Relaxed point defects in U3Pt4 (R-3)

Each is one defect in a periodic cell, named by the atoms that it adds and removes. Nearby atoms may have rearranged, and its site needn't be the most stable one. Unless it was free, the lattice is the bulk crystal's, which may come from another functional.

One interstitial H atom (HPt24U18, net moment 46.8 μB), relaxed in r2SCAN with the lattice free:
43
Lattice="-6.7446 -3.886 3.8082 0.0077 -7.761 -3.7836 13.4798 -0.0157 5.6789" pbc="T T T"
Pt 0.03 -7.791 -0.956
U 5.042 -5.845 -0.543
Pt -2.185 -10.323 0.327
Pt 3.343 -8.404 0.314
Pt -1.12 -4.581 0.319
U -2.525 -7.284 0.535
U 1.736 -5.818 0.522
U 5.917 -9.192 1.384
U -1.733 -1.947 1.36
U 2.573 -0.504 1.352
Pt 1.124 -3.183 1.549
Pt -4.529 -9.102 1.583
Pt 0.026 -7.774 1.894
Pt 4.529 -6.436 2.193
Pt -3.408 -4.519 2.231
Pt 10.032 -4.547 2.211
Pt 5.637 -0.709 2.201
U -5.832 -6.371 2.429
U 7.572 -6.364 2.42
U 4.2 -3.365 2.421
U 2.568 -8.272 3.266
U 12.64 -5.383 3.258
U -0.823 -5.314 3.256
Pt 1.123 -10.948 3.472
Pt -3.276 -7.156 3.486
Pt 10.148 -7.152 3.48
Pt 2.214 -5.205 3.456
Pt 6.76 -3.881 3.77
Pt 5.617 -8.442 4.124
Pt 11.121 -2.504 4.141
U 4.181 -11.124 4.347
U 8.441 -9.714 4.317
U 0.842 -2.478 4.31
Pt 0.007 -7.773 4.737
U 5.004 -5.801 5.113
U 9.29 -4.439 5.163
Pt 7.896 -7.09 5.358
Pt 3.414 -3.256 5.374
Pt 8.917 -1.327 5.376
U 1.714 -5.812 6.213
Pt 6.739 -3.91 6.623
H 5.722 -6.969 7.037
Pt 6.745 -3.946 9.451
